Relaxed surfaces of NbTi7N8 (R-3m)

Miller indices refer to the conventional cell with roughly a = 3.0 Å, c = 119.3 Å. A slab's termination, or an adsorbate's site, needn't be the most stable one. Unless it was free, the lattice is the bulk crystal's, which may come from another functional.

A (1 0 -1 31) slab (80 N, 10 Nb and 70 Ti atoms), relaxed in r2SCAN with the first 51 atoms held:
160
Lattice="2.99 0 0 -1.495 47.9408 0 0 0 24.9083" pbc="T T F"
N 1.495 1.445 11.073
Nb 1.495 3.57 11.724
N 0 5.171 11.687
Ti 1.495 6.717 11.687
N 0 8.167 11.753
Ti 1.495 9.666 11.784
N 0 11.177 11.808
Ti 1.495 12.677 11.839
N 0 14.164 11.879
Ti 1.495 15.657 11.916
N 0 17.161 11.944
Ti 1.495 18.661 11.975
N 0 20.151 12.013
Ti 1.495 21.644 12.049
N 0 23.146 12.079
Ti 1.495 24.645 12.111
N 0 26.138 12.147
Ti 1.495 27.632 12.183
N 0 29.131 12.215
Ti 1.495 30.632 12.245
N 0 32.125 12.281
Ti 1.495 33.615 12.319
N 0 35.116 12.349
Ti 1.495 36.62 12.378
N 0 38.112 12.414
Ti 1.495 39.6 12.454
N 0 41.099 12.486
Ti 1.495 42.611 12.509
N 0 44.11 12.541
Nb 0 0.766 12.57
Ti 1.495 45.559 12.606
N 0 47.105 12.607
N 0 2.89 13.221
N 1.495 6.616 13.836
Ti 0 8.162 13.836
Nb 0 5.015 13.872
N 1.495 9.612 13.901
Ti 0 11.111 13.933
N 1.495 12.622 13.957
Ti 0 14.122 13.988
N 1.495 15.609 14.028
Ti 0 17.102 14.064
N 1.495 18.606 14.093
Ti 0 20.107 14.124
N 1.495 21.597 14.162
Ti 0 23.089 14.198
N 1.495 24.591 14.228
Ti 0 26.09 14.26
N 1.495 27.583 14.295
Ti 0 29.077 14.331
N 1.495 30.576 14.363
N 0 2.258 7.349
N 0 5.243 7.397
Ti 1.495 3.754 7.518
N 0 8.274 7.453
N 0 11.261 7.527
Nb 1.495 0.7 7.563
Ti 1.495 6.776 7.594
N 0 14.266 7.595
Ti 1.495 9.771 7.659
Ti 1.495 12.756 7.727
N 0 17.252 7.659
N 0 20.251 7.729
Ti 1.495 15.759 7.794
N 0 23.241 7.794
Ti 1.495 18.746 7.862
Ti 1.495 21.744 7.928
N 0 26.236 7.863
N 0 29.227 7.93
Ti 1.495 24.732 7.997
N 0 32.222 7.995
Ti 1.495 27.729 8.063
Ti 1.495 30.721 8.131
N 0 35.211 8.068
N 0 38.209 8.127
Ti 1.495 33.712 8.198
N 0 41.198 8.201
N 0 44.175 8.19
Ti 1.495 36.71 8.267
Ti 1.495 39.684 8.332
Ti 1.495 42.697 8.374
Nb 1.495 45.765 8.353
N 1.495 47.914 8.955
N 1.495 3.714 9.506
Ti 0 5.288 9.549
Nb 0 2.115 9.59
N 1.495 6.723 9.605
Ti 0 8.194 9.623
N 1.495 9.723 9.647
Ti 0 11.242 9.696
N 1.495 12.717 9.734
Ti 0 14.198 9.757
N 1.495 15.71 9.791
Ti 0 17.215 9.827
N 1.495 18.704 9.864
Ti 0 20.197 9.894
N 1.495 21.695 9.929
Ti 0 23.193 9.962
N 1.495 24.69 9.997
Ti 0 26.187 10.028
N 1.495 27.682 10.065
Ti 0 29.177 10.097
N 1.495 30.675 10.131
Ti 0 32.174 10.161
N 1.495 33.669 10.2
Ti 0 35.165 10.234
N 1.495 36.662 10.267
Ti 0 38.158 10.295
N 1.495 39.657 10.331
Ti 0 41.163 10.366
N 1.495 42.668 10.389
Ti 0 44.138 10.391
Nb 0 47.277 10.429
N 1.495 45.668 10.472
Ti 0 32.074 14.4
N 1.495 33.571 14.431
Ti 0 35.065 14.466
N 1.495 36.565 14.5
Ti 0 38.069 14.537
N 1.495 39.556 14.561
Ti 0 41.038 14.593
N 1.495 42.552 14.64
Nb 1.495 2.2 14.7
Ti 0 44.075 14.677
N 1.495 45.546 14.682
Ti 0 46.981 14.748
N 0 0.605 14.78
N 1.495 4.31 15.307
Ti 1.495 9.6 15.898
N 0 8.101 16
Ti 1.495 12.58 15.958
Ti 1.495 15.565 16.027
Nb 1.495 6.437 16.085
N 0 11.075 16.099
Ti 1.495 18.563 16.093
N 0 14.065 16.158
N 0 17.062 16.227
Ti 1.495 21.551 16.162
Ti 1.495 24.545 16.228
N 0 20.05 16.295
Ti 1.495 27.539 16.296
N 0 23.046 16.363
N 0 26.037 16.429
Ti 1.495 30.53 16.364
Ti 1.495 33.526 16.431
N 0 29.031 16.498
Ti 1.495 36.517 16.499
N 0 32.023 16.565
N 0 35.02 16.633
Ti 1.495 39.517 16.565
Ti 1.495 42.501 16.632
Nb 0 3.668 16.749
N 0 38.01 16.7
Ti 1.495 45.495 16.698
Ti 0 0.561 16.77
N 0 41.012 16.765
N 0 43.993 16.841
N 1.495 2.079 16.945
N 0 47.027 16.905
N 0 5.606 17.264
